Relaxed point defects in Ba2GeP2 (P21/c)

Each is one defect in a periodic cell, named by the atoms that it adds and removes. Nearby atoms may have rearranged, and its site needn't be the most stable one. Unless it was free, the lattice is the bulk crystal's, which may come from another functional.

One Ba vacancy (Ba23Ge12P24, charge -2), loosely relaxed in r2SCAN+rVV10:
59
Lattice="0 -9.5361 0 -6.4925 0 -7.2097 12.6968 0 -14.397" pbc="T T T"
Ba 5.777 -3.406 -19.961
Ba 5.732 -8.228 -19.722
Ge 8.326 -5.08 -18.224
Ba 9.133 -1.608 -17.435
P 6.907 -3.839 -16.889
P 6.888 -8.647 -16.742
Ba 4.625 -1.403 -16.313
Ba 4.723 -6.122 -16.162
P 2.403 -3.853 -15.658
P 10.983 -3.87 -15.69
P 2.455 -8.594 -15.57
P 10.986 -8.623 -15.544
Ba 8.811 -6.338 -15.15
Ge 7.237 -9.288 -14.586
Ge 1.028 -0.272 -14.231
Ge 9.582 -0.328 -14.243
Ba -0.553 -3.192 -13.707
Ba 8.057 -3.242 -13.722
P 5.821 -0.984 -13.257
P 5.87 -5.696 -13.174
Ba 3.541 -3.424 -12.662
Ba 3.672 -8.179 -12.534
P 9.9 -0.968 -12.062
P 1.379 -0.913 -12.063
P 1.391 -5.761 -11.998
P 9.974 -5.681 -11.953
Ba 7.773 -7.982 -11.523
Ba -0.83 -8.013 -11.431
Ge -2.38 -5.068 -11.048
Ge 6.21 -5.047 -11.002
Ge -0.013 -4.492 -10.681
Ge 8.553 -4.478 -10.623
Ba 6.992 -1.561 -10.092
Ba -1.634 -1.636 -9.916
P -3.838 -3.858 -9.805
P 4.791 -3.834 -9.677
P 4.859 -8.62 -9.551
P -3.665 -8.577 -9.506
Ba 2.473 -1.264 -9.051
Ba 2.586 -6.152 -8.944
P 0.435 -3.821 -8.556
P 0.327 -8.469 -8.28
Ba 6.718 -6.317 -7.907
Ba -1.951 -5.943 -7.73
Ge 5.168 -9.242 -7.361
Ge -3.348 -9.211 -7.33
Ge -1.025 -0.332 -6.96
P -4.8 -0.897 -6.059
P 3.819 -5.67 -6.02
P 3.766 -0.938 -6.032
P -4.834 -5.807 -5.925
Ba 1.279 -3.404 -5.525
Ba 1.609 -8.124 -5.3
P -0.621 -0.79 -4.757
P -0.623 -5.844 -4.67
Ba -2.882 -8.006 -4.301
Ge -2.025 -4.455 -3.53
Ba 0.55 -1.36 -1.855
Ba 0.562 -6.169 -1.706

One Ba vacancy (Ba23Ge12P24, charge -1, atomic moments summing to 0.4 μB), relaxed in r2SCAN+rVV10:
59
Lattice="0 -9.5361 0 -6.4925 0 -7.2097 12.6968 0 -14.397" pbc="T T T"
Ba 5.735 -3.432 -19.938
Ba 5.704 -8.221 -19.719
Ge 8.335 -5.045 -18.236
Ba 9.133 -1.607 -17.411
P 6.911 -3.85 -16.888
P 6.903 -8.652 -16.758
Ba 4.62 -1.402 -16.314
Ba 4.718 -6.138 -16.158
P 2.406 -3.861 -15.659
P 10.984 -3.875 -15.691
P 2.451 -8.602 -15.568
P 10.992 -8.628 -15.555
Ba 8.807 -6.337 -15.144
Ge 7.247 -9.301 -14.602
Ge 1.028 -0.266 -14.217
Ge 9.587 -0.325 -14.242
Ba -0.543 -3.192 -13.707
Ba 8.059 -3.24 -13.722
P 5.83 -0.975 -13.261
P 5.869 -5.693 -13.176
Ba 3.548 -3.413 -12.673
Ba 3.674 -8.182 -12.531
P 9.909 -0.974 -12.067
P 1.383 -5.747 -11.995
P 9.969 -5.693 -11.955
P 1.371 -0.913 -12.049
Ba 7.768 -7.99 -11.531
Ba -0.828 -8.012 -11.446
Ge -2.385 -5.058 -11.049
Ge 6.209 -5.049 -11.005
Ge -0.018 -4.502 -10.672
Ge 8.551 -4.492 -10.62
Ba 7.001 -1.558 -10.082
Ba -1.611 -1.646 -9.946
P -3.838 -3.85 -9.796
P 4.793 -3.833 -9.677
P -3.682 -8.585 -9.5
P 4.85 -8.624 -9.547
Ba 2.506 -1.292 -9.06
Ba 2.608 -6.134 -8.963
P 0.426 -3.81 -8.551
P 0.315 -8.481 -8.296
Ba 6.718 -6.322 -7.918
Ba -1.961 -5.876 -7.716
Ge -3.386 -9.293 -7.375
Ge 5.171 -9.251 -7.362
Ge -1.024 -0.172 -6.911
P -4.781 -0.92 -6.058
P 3.812 -5.661 -6.022
P 3.766 -0.94 -6.023
P -4.835 -5.822 -5.913
Ba 1.315 -3.414 -5.527
Ba 1.655 -8.109 -5.298
P -0.637 -0.805 -4.793
P -0.611 -5.853 -4.665
Ba -2.895 -7.983 -4.27
Ge -2.013 -4.458 -3.529
Ba 0.512 -1.395 -1.856
Ba 0.547 -6.17 -1.69

One Ge vacancy (Ba24Ge11P24, charge +2), relaxed in r2SCAN+rVV10:
59
Lattice="0 -9.5361 0 -6.4925 0 -7.2097 12.6968 0 -14.397" pbc="T T T"
Ba 5.789 -8.104 -19.771
Ba 5.59 -3.353 -19.824
Ge 8.201 -5.047 -18.197
Ba 9.004 -1.49 -17.308
P 7.048 -8.458 -16.918
P 6.849 -3.83 -16.834
Ba 4.743 -6.204 -16.16
Ba 4.895 -1.143 -16.104
P 2.435 -3.851 -15.701
P 2.416 -8.624 -15.594
P 10.898 -3.867 -15.604
P 11.042 -8.602 -15.498
Ba 8.686 -6.422 -15.108
Ge 9.731 -0.454 -14.261
Ge 1.021 -0.194 -14.181
Ba -0.491 -3.2 -13.709
Ba 7.965 -3.14 -13.668
P 5.855 -5.712 -13.164
P 5.786 -0.97 -13.014
Ba 3.582 -3.328 -12.701
Ba 3.686 -8.226 -12.51
P 1.395 -5.683 -11.979
P 9.915 -5.722 -11.98
P 1.31 -0.911 -12.048
P 9.981 -0.85 -12.03
Ba 7.686 -8.103 -11.608
Ba -0.825 -7.979 -11.516
Ge -2.355 -4.993 -11.051
Ge 6.169 -5.019 -11.05
Ge -0.005 -4.549 -10.604
Ge 8.552 -4.679 -10.54
Ba -1.56 -1.563 -10.096
Ba 7.049 -1.599 -10.067
P -3.751 -3.846 -9.668
P -3.734 -8.614 -9.58
P 4.808 -3.906 -9.643
P 4.857 -8.621 -9.541
Ba 2.545 -1.394 -9.118
Ba 2.618 -6.174 -8.949
P 0.329 -3.868 -8.46
P 0.374 -8.606 -8.379
Ba -1.856 -6.32 -7.936
Ba 6.723 -6.334 -7.88
Ge -3.392 -9.33 -7.453
Ge 5.166 -9.332 -7.424
Ge -1.033 -0.218 -7.011
Ba -2.569 -3.202 -6.496
P -4.794 -0.943 -6.097
P -4.758 -5.587 -5.991
P 3.818 -5.649 -5.995
P 3.751 -0.92 -6.047
Ba 1.506 -3.364 -5.499
Ba 1.598 -8.121 -5.327
P -0.699 -0.883 -4.868
P -0.693 -5.619 -4.743
Ba -2.86 -7.957 -4.355
Ge -2.122 -4.529 -3.347
Ba 0.451 -1.411 -1.915
Ba 0.55 -6.126 -1.726

One Ge vacancy (Ba24Ge11P24, charge -2), relaxed in r2SCAN+rVV10:
59
Lattice="0 -9.5361 0 -6.4925 0 -7.2097 12.6968 0 -14.397" pbc="T T T"
Ba 5.746 -8.13 -19.86
Ba 5.612 -3.44 -19.862
Ge 7.895 -5.6 -18.023
Ba 9.088 -1.54 -17.333
P 7.128 -7.83 -17.083
P 6.838 -3.815 -16.869
Ba 4.977 -1.039 -16.182
Ba 4.697 -6.027 -16.095
P 10.918 -3.849 -15.651
P 2.407 -3.742 -15.653
P 2.44 -8.603 -15.568
P 11.021 -8.641 -15.58
Ba 8.896 -6.307 -14.995
Ge 9.692 -0.548 -14.332
Ge 1.034 -0.297 -14.225
Ba -0.514 -3.225 -13.692
Ba 7.942 -3.155 -13.66
P 5.869 -5.722 -13.112
P 5.808 -0.954 -13.1
Ba 3.652 -3.328 -12.689
Ba 3.713 -8.253 -12.522
P 10.024 -0.866 -12.072
P 1.328 -0.921 -12.042
P 1.418 -5.701 -11.945
P 9.93 -5.734 -11.887
Ba 7.697 -8.056 -11.595
Ba -0.797 -7.982 -11.517
Ge -2.349 -5.064 -10.996
Ge 6.207 -5.065 -10.956
Ge -0.003 -4.498 -10.622
Ge 8.536 -4.492 -10.573
Ba -1.563 -1.567 -10.109
Ba 7.019 -1.554 -10.089
P -3.761 -3.839 -9.674
P -3.736 -8.629 -9.57
P 4.8 -3.854 -9.601
P 4.826 -8.597 -9.515
Ba 2.559 -1.378 -9.099
Ba 2.638 -6.14 -8.948
P 0.333 -3.86 -8.455
P 0.373 -8.593 -8.37
Ba -1.861 -6.334 -7.911
Ba 6.762 -6.326 -7.906
Ge -3.397 -9.281 -7.403
Ge 5.178 -9.251 -7.364
Ge -1.037 -0.311 -7.052
Ba -2.578 -3.247 -6.468
P -4.8 -0.998 -6.104
P 3.752 -0.954 -6.053
P -4.795 -5.696 -5.976
P 3.806 -5.702 -5.958
Ba 1.494 -3.435 -5.484
Ba 1.574 -8.158 -5.33
P -0.668 -0.942 -4.886
P -0.707 -5.676 -4.755
Ba -2.77 -7.996 -4.355
Ge -2.35 -4.513 -3.464
Ba 0.456 -1.405 -1.896
Ba 0.48 -6.087 -1.765

One Ge vacancy (Ba24Ge11P24, charge -4), loosely relaxed in r2SCAN+rVV10:
59
Lattice="0 -9.5361 0 -6.4925 0 -7.2097 12.6968 0 -14.397" pbc="T T T"
Ba 5.637 -8.171 -19.875
Ba 5.605 -3.396 -19.91
Ge 7.892 -5.603 -18.047
Ba 9.163 -1.528 -17.179
P 7.123 -7.787 -17.128
P 6.849 -3.798 -16.91
Ba 4.837 -1.194 -16.222
Ba 4.723 -6.026 -16.085
P 11.071 -8.662 -15.671
P 10.958 -3.876 -15.7
P 2.408 -3.737 -15.623
P 2.441 -8.593 -15.539
Ba 8.949 -6.358 -15.001
Ge 1.027 -0.291 -14.22
Ge 9.336 -0.055 -14.182
Ba -0.506 -3.227 -13.705
Ba 8.007 -3.099 -13.696
P 5.871 -5.71 -13.106
P 5.715 -1.043 -13.047
Ba 3.656 -3.382 -12.653
Ba 3.755 -8.285 -12.535
P 9.955 -0.994 -11.999
P 1.311 -0.924 -12.034
P 1.415 -5.73 -11.938
P 9.976 -5.698 -11.868
Ba 7.795 -8.048 -11.667
Ba -0.788 -7.988 -11.507
Ge -2.358 -5.092 -10.986
Ge 6.276 -5.077 -10.949
Ge -0.001 -4.503 -10.63
Ge 8.62 -4.353 -10.615
Ba -1.564 -1.592 -10.11
Ba 7.006 -1.508 -10.113
P -3.768 -3.857 -9.671
P -3.691 -8.651 -9.584
P 4.831 -3.868 -9.589
P 4.805 -8.578 -9.492
Ba 2.587 -1.383 -9.116
Ba 2.649 -6.134 -8.953
P 0.343 -3.852 -8.461
P 0.395 -8.594 -8.373
Ba -1.856 -6.331 -7.902
Ba 6.778 -6.328 -7.933
Ge -3.376 -9.274 -7.402
Ge 5.159 -9.227 -7.338
Ge -1.01 -0.336 -7.065
Ba -2.599 -3.244 -6.444
P -4.773 -0.971 -6.082
P 3.743 -0.985 -6.051
P -4.793 -5.725 -5.999
P 3.814 -5.708 -5.962
Ba 1.474 -3.461 -5.464
Ba 1.574 -8.172 -5.321
P -0.64 -0.955 -4.897
P -0.706 -5.703 -4.802
Ba -2.777 -8.02 -4.353
Ge -2.352 -4.532 -3.489
Ba 0.454 -1.378 -1.872
Ba 0.449 -6.151 -1.78

One Ge vacancy (Ba24Ge11P24, charge -3, atomic moments summing to 0.4 μB), loosely relaxed in r2SCAN+rVV10:
59
Lattice="0 -9.5361 0 -6.4925 0 -7.2097 12.6968 0 -14.397" pbc="T T T"
Ba 5.719 -8.168 -19.856
Ba 5.62 -3.412 -19.899
Ge 7.913 -5.595 -18.038
Ba 9.109 -1.518 -17.237
P 7.153 -7.797 -17.109
P 6.841 -3.811 -16.895
Ba 4.83 -1.198 -16.201
Ba 4.72 -6.058 -16.087
P 10.929 -3.848 -15.69
P 2.434 -8.597 -15.558
P 11.072 -8.624 -15.616
P 2.415 -3.752 -15.636
Ba 8.932 -6.334 -14.984
Ge 1.029 -0.293 -14.225
Ge 9.448 -0.199 -14.24
Ba -0.506 -3.22 -13.705
Ba 7.994 -3.111 -13.698
P 5.884 -5.719 -13.113
P 5.735 -1.039 -13.06
Ba 3.644 -3.383 -12.652
Ba 3.741 -8.286 -12.535
P 1.316 -0.926 -12.042
P 10.012 -0.928 -12.039
P 1.41 -5.723 -11.942
P 9.965 -5.713 -11.871
Ba 7.764 -8.066 -11.664
Ba -0.796 -7.988 -11.51
Ge -2.35 -5.07 -10.992
Ge 6.236 -5.076 -10.958
Ge 0 -4.499 -10.626
Ge 8.567 -4.452 -10.585
Ba -1.565 -1.572 -10.104
Ba 6.992 -1.539 -10.105
P -3.76 -3.845 -9.673
P -3.711 -8.638 -9.577
P 4.818 -3.879 -9.587
P 4.818 -8.588 -9.507
Ba 2.571 -1.379 -9.112
Ba 2.64 -6.143 -8.948
P 0.337 -3.856 -8.458
P 0.385 -8.593 -8.373
Ba -1.863 -6.331 -7.901
Ba 6.77 -6.327 -7.922
Ge -3.386 -9.274 -7.403
Ge 5.169 -9.243 -7.355
Ge -1.026 -0.316 -7.056
Ba -2.576 -3.243 -6.458
P -4.772 -0.989 -6.086
P 3.745 -0.968 -6.055
P -4.788 -5.709 -5.993
P 3.812 -5.702 -5.957
Ba 1.482 -3.442 -5.47
Ba 1.567 -8.159 -5.32
P -0.655 -0.947 -4.891
P -0.704 -5.674 -4.785
Ba -2.751 -7.997 -4.352
Ge -2.349 -4.503 -3.488
Ba 0.438 -1.376 -1.873
Ba 0.456 -6.114 -1.778

One P vacancy (Ba24Ge12P23, charge +1), loosely relaxed in r2SCAN+rVV10:
59
Lattice="0 -9.5361 0 -6.4925 0 -7.2097 12.6968 0 -14.397" pbc="T T T"
Ba 5.658 -3.391 -20.004
Ba 5.769 -8.19 -19.733
Ge 8.093 -4.86 -18.185
Ba 9.14 -1.533 -17.306
P 6.902 -8.693 -16.753
Ba 4.483 -1.266 -16.249
Ba 4.704 -6.213 -16.13
P 10.865 -3.837 -15.661
P 11.015 -8.635 -15.56
P 2.469 -3.869 -15.65
P 2.439 -8.527 -15.549
Ba 8.839 -6.404 -15.094
Ge 7.259 -9.323 -14.59
Ge 1.034 -0.255 -14.219
Ge 9.61 -0.303 -14.215
Ba -0.511 -3.195 -13.672
Ba 8.118 -3.212 -13.635
P 5.831 -0.985 -13.267
P 5.943 -5.657 -13.219
Ba 3.578 -3.414 -12.664
Ba 3.673 -8.142 -12.493
P 1.396 -0.896 -12.061
P 9.942 -0.94 -12.039
P 1.401 -5.704 -11.95
P 10.036 -5.698 -11.91
Ba -0.805 -7.979 -11.527
Ba 7.779 -7.986 -11.521
Ge -2.347 -5.039 -11.006
Ge 6.254 -5.048 -11.02
Ge -0.006 -4.492 -10.606
Ge 8.596 -4.498 -10.595
Ba -1.549 -1.556 -10.077
Ba 6.984 -1.567 -10.075
P 4.829 -3.867 -9.674
P -3.757 -3.828 -9.666
P -3.733 -8.625 -9.566
P 4.85 -8.626 -9.556
Ba 2.53 -1.37 -9.077
Ba 2.615 -6.148 -8.917
P 0.342 -3.858 -8.438
P 0.36 -8.607 -8.346
Ba -1.835 -6.322 -7.932
Ba 6.702 -6.3 -7.909
Ge -3.404 -9.25 -7.391
Ge 5.178 -9.248 -7.385
Ge -1.061 -0.282 -7.012
Ba -2.603 -3.238 -6.478
P -4.809 -0.975 -6.074
P 3.798 -5.667 -5.964
P 3.771 -0.923 -6.048
P -4.77 -5.713 -5.947
Ba 1.502 -3.382 -5.477
Ba 1.577 -8.15 -5.318
P -0.739 -0.9 -4.838
P -0.703 -5.651 -4.741
Ba -2.921 -7.926 -4.349
Ge -2.241 -4.661 -3.366
Ba 0.514 -1.384 -1.92
Ba 0.584 -6.134 -1.733

One P vacancy (Ba24Ge12P23, charge -1), loosely relaxed in r2SCAN+rVV10:
59
Lattice="0 -9.5361 0 -6.4925 0 -7.2097 12.6968 0 -14.397" pbc="T T T"
Ba 5.674 -3.405 -19.924
Ba 5.757 -8.097 -19.819
Ge 7.95 -5.526 -18.06
Ba 9.164 -1.617 -17.284
P 6.841 -3.762 -16.903
Ba 4.594 -1.487 -16.275
Ba 4.82 -6.122 -16.142
P 2.483 -8.592 -15.56
P 10.935 -8.631 -15.58
P 2.458 -3.903 -15.614
P 10.931 -3.895 -15.633
Ba 8.854 -6.275 -15.081
Ge 7.128 -9.388 -14.806
Ge 1.059 -0.261 -14.216
Ge 9.441 -0.087 -14.129
Ba -0.495 -3.205 -13.677
Ba 8.051 -3.163 -13.69
P 5.863 -0.945 -13.166
P 5.889 -5.644 -13.143
Ba 3.614 -3.374 -12.627
Ba 3.718 -8.178 -12.539
P 1.384 -0.893 -12.046
P 9.977 -0.886 -12.03
P 1.424 -5.703 -11.946
P 9.994 -5.744 -11.887
Ba 7.745 -7.995 -11.552
Ba -0.799 -7.969 -11.516
Ge 6.236 -5.051 -10.968
Ge -2.338 -5.029 -11.006
Ge 0.009 -4.479 -10.617
Ge 8.59 -4.492 -10.594
Ba -1.552 -1.547 -10.079
Ba 7.038 -1.549 -10.07
P -3.746 -3.815 -9.677
P -3.743 -8.635 -9.555
P 4.833 -3.834 -9.621
P 4.849 -8.615 -9.541
Ba 2.537 -1.344 -9.066
Ba 2.635 -6.132 -8.925
P 0.352 -3.84 -8.455
P 0.373 -8.565 -8.374
Ba -1.855 -6.293 -7.916
Ba 6.754 -6.333 -7.91
Ge 5.197 -9.255 -7.376
Ge -3.391 -9.231 -7.377
Ge -1.033 -0.254 -7.025
Ba -2.568 -3.206 -6.43
P -4.771 -5.664 -6.025
P 3.824 -5.666 -5.965
P -4.8 -0.908 -6.021
P 3.779 -0.935 -6.047
Ba 1.48 -3.407 -5.466
Ba 1.585 -8.127 -5.324
P -0.661 -0.879 -4.864
P -0.699 -5.685 -4.784
Ba -2.778 -7.937 -4.343
Ge -2.289 -4.495 -3.472
Ba 0.458 -1.398 -1.87
Ba 0.509 -6.094 -1.787

One P vacancy (Ba24Ge12P23, charge -3), loosely relaxed in r2SCAN+rVV10:
59
Lattice="0 -9.5361 0 -6.4925 0 -7.2097 12.6968 0 -14.397" pbc="T T T"
Ba 5.597 -3.383 -20.023
Ba 5.759 -8.125 -19.694
Ge 8.018 -4.741 -18.253
Ba 9.1 -1.657 -17.324
P 6.932 -8.774 -16.762
Ba 4.722 -6.158 -16.194
Ba 4.522 -1.282 -16.228
P 2.432 -3.879 -15.65
P 10.845 -3.736 -15.675
P 11.055 -8.568 -15.542
P 2.495 -8.513 -15.518
Ba 8.836 -6.412 -15.108
Ge 7.339 -9.27 -14.545
Ge 9.764 -0.482 -14.28
Ge 1.13 -0.323 -14.218
Ba -0.506 -3.208 -13.699
Ba 8.122 -3.241 -13.542
P 5.885 -5.57 -13.309
P 5.865 -0.969 -13.247
Ba 3.593 -3.376 -12.712
Ba 3.763 -8.081 -12.472
P 1.407 -5.697 -11.958
P 1.424 -0.851 -12.009
P 9.994 -0.865 -12.009
P 9.994 -5.703 -11.933
Ba -0.804 -7.981 -11.538
Ba 7.795 -7.969 -11.538
Ge -2.357 -5.069 -10.98
Ge 5.971 -5.354 -10.947
Ge 0.01 -4.455 -10.624
Ge 8.439 -4.486 -10.649
Ba 7.018 -1.607 -10.065
Ba -1.536 -1.547 -10.05
P -3.747 -3.807 -9.652
P -3.732 -8.619 -9.603
P 4.788 -3.748 -9.645
P 4.909 -8.645 -9.523
Ba 2.592 -1.356 -9.069
Ba 2.699 -6.104 -8.96
P 0.36 -3.849 -8.454
P 0.373 -8.594 -8.345
Ba -1.832 -6.31 -7.926
Ba 6.733 -6.324 -7.947
Ge 5.25 -9.344 -7.395
Ge -3.44 -9.186 -7.397
Ge -1.075 -0.303 -7.036
Ba -2.66 -3.262 -6.385
P -4.812 -0.946 -6.089
P -4.773 -5.732 -6.01
P 3.794 -5.659 -5.957
P 3.792 -0.896 -5.979
Ba 1.487 -3.376 -5.465
Ba 1.525 -8.12 -5.326
P -0.71 -5.597 -4.857
P -0.735 -0.883 -4.841
Ba -2.931 -7.935 -4.345
Ge -2.29 -4.969 -3.209
Ba 0.457 -1.338 -1.905
Ba 0.527 -6.106 -1.745

One P vacancy (Ba24Ge12P23, charge -2, atomic moments summing to 0.4 μB), relaxed in r2SCAN+rVV10:
59
Lattice="0 -9.5361 0 -6.4925 0 -7.2097 12.6968 0 -14.397" pbc="T T T"
Ba 5.608 -3.375 -20.034
Ba 5.773 -8.155 -19.706
Ge 8.021 -4.738 -18.242
Ba 9.105 -1.64 -17.316
P 6.918 -8.774 -16.76
Ba 4.765 -6.182 -16.162
Ba 4.527 -1.292 -16.249
P 10.837 -3.747 -15.667
P 2.461 -3.89 -15.635
P 11.055 -8.59 -15.547
P 2.472 -8.533 -15.535
Ba 8.855 -6.436 -15.119
Ge 7.319 -9.278 -14.547
Ge 9.741 -0.469 -14.276
Ge 1.069 -0.274 -14.218
Ba -0.51 -3.202 -13.681
Ba 8.129 -3.222 -13.582
P 5.911 -5.601 -13.251
P 5.849 -0.987 -13.251
Ba 3.606 -3.397 -12.68
Ba 3.736 -8.121 -12.492
P 1.412 -5.704 -11.956
P 1.407 -0.874 -12.042
P 9.969 -0.876 -12.007
P 10.018 -5.713 -11.909
Ba -0.809 -7.976 -11.524
Ba 7.789 -7.977 -11.548
Ge 6.156 -5.195 -10.965
Ge -2.355 -5.064 -10.985
Ge 0.011 -4.451 -10.629
Ge 8.565 -4.421 -10.64
Ba -1.56 -1.558 -10.066
Ba 7.004 -1.585 -10.087
P -3.754 -3.819 -9.655
P 4.809 -3.804 -9.652
P -3.733 -8.619 -9.596
P 4.868 -8.642 -9.544
Ba 2.549 -1.362 -9.074
Ba 2.647 -6.118 -8.934
P 0.353 -3.85 -8.453
P 0.367 -8.591 -8.349
Ba -1.85 -6.303 -7.923
Ba 6.724 -6.307 -7.938
Ge 5.203 -9.274 -7.387
Ge -3.434 -9.201 -7.397
Ge -1.072 -0.306 -7.038
Ba -2.651 -3.267 -6.388
P -4.803 -0.956 -6.086
P -4.785 -5.728 -5.994
P 3.799 -5.658 -5.964
P 3.777 -0.907 -6.024
Ba 1.478 -3.386 -5.46
Ba 1.522 -8.119 -5.312
P -0.717 -5.601 -4.844
P -0.732 -0.883 -4.846
Ba -2.93 -7.933 -4.34
Ge -2.293 -4.946 -3.215
Ba 0.46 -1.348 -1.903
Ba 0.519 -6.113 -1.735

One interstitial Ba atom (Ba25Ge12P24, charge +2), relaxed in r2SCAN+rVV10:
61
Lattice="0 -9.5361 0 -6.4925 0 -7.2097 12.6968 0 -14.397" pbc="T T T"
Ba 5.527 -3.415 -19.806
Ba 5.664 -8.174 -19.685
Ge 8.147 -5.07 -18.163
Ba 8.962 -1.538 -17.232
P 6.782 -3.839 -16.828
P 6.85 -8.608 -16.732
Ba 4.586 -1.376 -16.298
Ba 4.666 -6.154 -16.111
P 2.428 -8.614 -15.552
P 2.386 -3.862 -15.632
P 10.829 -3.876 -15.562
P 10.928 -8.577 -15.518
Ba 8.693 -6.334 -15.069
Ge 7.189 -9.26 -14.571
Ge 1.022 -0.294 -14.215
Ge 9.523 -0.269 -14.188
Ba -0.512 -3.226 -13.709
Ba 7.993 -3.218 -13.669
P 5.805 -0.974 -13.252
P 5.797 -5.682 -13.12
Ba 3.583 -3.328 -12.717
Ba 3.69 -8.248 -12.608
P 1.363 -5.637 -11.974
P 1.328 -0.893 -12.039
P 9.878 -0.909 -12.035
P 9.923 -5.741 -11.919
Ba -0.785 -7.978 -11.527
Ba 7.708 -7.968 -11.509
Ge -2.413 -4.991 -11.051
Ge 6.215 -4.999 -10.986
Ge -0.082 -4.575 -10.565
Ge 8.551 -4.506 -10.586
Ba -1.645 -1.547 -10.1
Ba 7.077 -1.53 -10.094
P 4.852 -3.689 -9.679
P 4.889 -8.689 -9.59
P -3.853 -3.887 -9.643
P -3.887 -8.767 -9.434
Ba 3.087 -6.12 -9.378
Ba 2.563 -1.355 -9.125
P 0.195 -3.61 -8.501
P 0.258 -8.68 -8.371
Ba -2.356 -6.412 -8.059
Ba 6.789 -6.339 -7.91
Ge 5.184 -9.241 -7.391
Ge -3.489 -9.369 -7.267
Ba 0.824 -6.042 -6.977
Ge -1.128 -0.29 -6.944
Ba -2.655 -3.241 -6.44
P 3.787 -0.996 -6.086
P 3.761 -5.713 -5.999
P -4.87 -5.678 -5.942
P -4.889 -1.013 -5.942
Ba 1.515 -3.134 -5.314
Ba 1.682 -8.53 -5.049
P -0.808 -0.926 -4.769
P -0.803 -5.619 -4.659
Ba -2.96 -7.968 -4.266
Ge -2.243 -4.428 -3.33
Ba 0.337 -6.153 -1.689
Ba 0.285 -1.428 -1.704

One interstitial Ba atom (Ba25Ge12P24, charge +1, atomic moments summing to 0.4 μB), loosely relaxed in r2SCAN+rVV10:
61
Lattice="0 -9.5361 0 -6.4925 0 -7.2097 12.6968 0 -14.397" pbc="T T T"
Ba 5.532 -3.426 -19.814
Ba 5.666 -8.197 -19.698
Ge 8.139 -5.088 -18.16
Ba 8.972 -1.548 -17.258
P 6.778 -3.836 -16.83
P 6.853 -8.618 -16.737
Ba 4.579 -1.375 -16.291
Ba 4.671 -6.154 -16.108
P 2.423 -8.605 -15.567
P 2.414 -3.861 -15.631
P 10.822 -3.888 -15.562
P 10.921 -8.605 -15.531
Ba 8.7 -6.347 -15.075
Ge 7.189 -9.267 -14.572
Ge 1.011 -0.283 -14.226
Ge 9.52 -0.284 -14.193
Ba 7.986 -3.225 -13.669
Ba -0.502 -3.221 -13.642
P 5.799 -0.965 -13.249
P 5.809 -5.676 -13.113
Ba 3.581 -3.328 -12.684
Ba 3.662 -8.212 -12.627
P 1.365 -5.531 -11.984
P 1.336 -0.856 -12.046
P 9.873 -0.924 -12.038
P 9.931 -5.758 -11.92
Ba 7.704 -7.972 -11.501
Ba -0.752 -7.935 -11.526
Ge -2.331 -4.642 -11.194
Ge 6.225 -5.006 -10.968
Ge 8.569 -4.501 -10.589
Ge -0.071 -4.971 -10.216
Ba -1.664 -1.535 -10.124
Ba 7.077 -1.545 -10.077
P 4.909 -8.697 -9.621
P -3.878 -3.948 -9.614
P 4.866 -3.709 -9.647
P -3.916 -8.804 -9.466
Ba 3.096 -6.163 -9.373
Ba 2.558 -1.343 -9.133
P 0.176 -3.418 -8.454
P 0.252 -8.655 -8.347
Ba -2.363 -6.452 -8.127
Ba 6.796 -6.301 -7.885
Ge 5.166 -9.194 -7.395
Ge -3.478 -9.366 -7.28
Ba 0.796 -5.93 -7.027
Ge -1.086 -0.398 -6.986
Ba -2.68 -3.28 -6.464
P 3.784 -0.97 -6.108
P 3.75 -5.809 -5.966
P -4.893 -1.026 -5.961
P -4.882 -5.698 -5.939
Ba 1.491 -3.092 -5.311
Ba 1.653 -8.483 -5.092
P -0.827 -0.926 -4.762
P -0.801 -5.633 -4.644
Ba -2.956 -7.977 -4.307
Ge -2.247 -4.438 -3.335
Ba 0.34 -6.173 -1.696
Ba 0.31 -1.46 -1.717

One interstitial Ge atom (Ba24Ge13P24, charge +2), loosely relaxed in r2SCAN+rVV10:
61
Lattice="0 -9.5361 0 -6.4925 0 -7.2097 12.6968 0 -14.397" pbc="T T T"
Ba 5.579 -3.409 -19.878
Ba 5.711 -8.175 -19.716
Ge 8.206 -5.088 -18.23
Ba 9.042 -1.566 -17.282
P 6.855 -3.852 -16.89
P 6.921 -8.622 -16.775
Ba 4.621 -1.373 -16.31
Ba 4.707 -6.155 -16.133
P 10.947 -3.895 -15.681
P 10.985 -8.586 -15.558
P 2.429 -3.855 -15.647
P 2.477 -8.603 -15.543
Ba 8.768 -6.331 -15.117
Ge 7.246 -9.27 -14.606
Ge 1.083 -0.278 -14.199
Ge 9.581 -0.277 -14.219
Ba -0.438 -3.204 -13.709
Ba 8.043 -3.219 -13.692
P 5.851 -0.959 -13.271
P 5.864 -5.669 -13.15
Ba 3.614 -3.357 -12.695
Ba 3.734 -8.197 -12.555
P 9.931 -0.913 -12.06
P 1.388 -0.891 -12.006
P 1.444 -5.71 -11.942
P 9.96 -5.718 -11.945
Ba -0.74 -7.982 -11.515
Ba 7.764 -7.973 -11.526
Ge -2.345 -5.027 -11.055
Ge 6.224 -5.019 -10.989
Ge 0.006 -4.57 -10.618
Ge 8.569 -4.492 -10.605
Ba -1.54 -1.593 -10.102
Ba 7.069 -1.541 -10.089
P -3.767 -3.884 -9.668
P 4.831 -3.754 -9.661
P 4.875 -8.675 -9.556
P -3.788 -8.794 -9.549
Ba 2.887 -6.16 -9.075
Ba 2.557 -1.337 -9.053
P 0.232 -3.984 -8.355
P 0.286 -8.336 -8.247
Ba -2.307 -6.396 -8.065
Ba 6.801 -6.325 -7.918
Ge -3.415 -9.406 -7.39
Ge 5.244 -9.241 -7.377
Ge -1.032 -0.222 -7.003
Ge 0.599 -5.831 -6.879
Ba -2.555 -3.23 -6.48
P 3.838 -0.952 -6.053
P -4.802 -5.684 -6.004
P 3.849 -5.646 -5.991
P -4.814 -1.009 -6.028
Ba 1.629 -3.154 -5.352
Ba 1.731 -8.263 -5.235
P -0.623 -5.738 -4.796
P -0.707 -0.887 -4.848
Ba -2.878 -8.002 -4.325
Ge -2.155 -4.461 -3.453
Ba 0.425 -6.183 -1.758
Ba 0.355 -1.399 -1.819
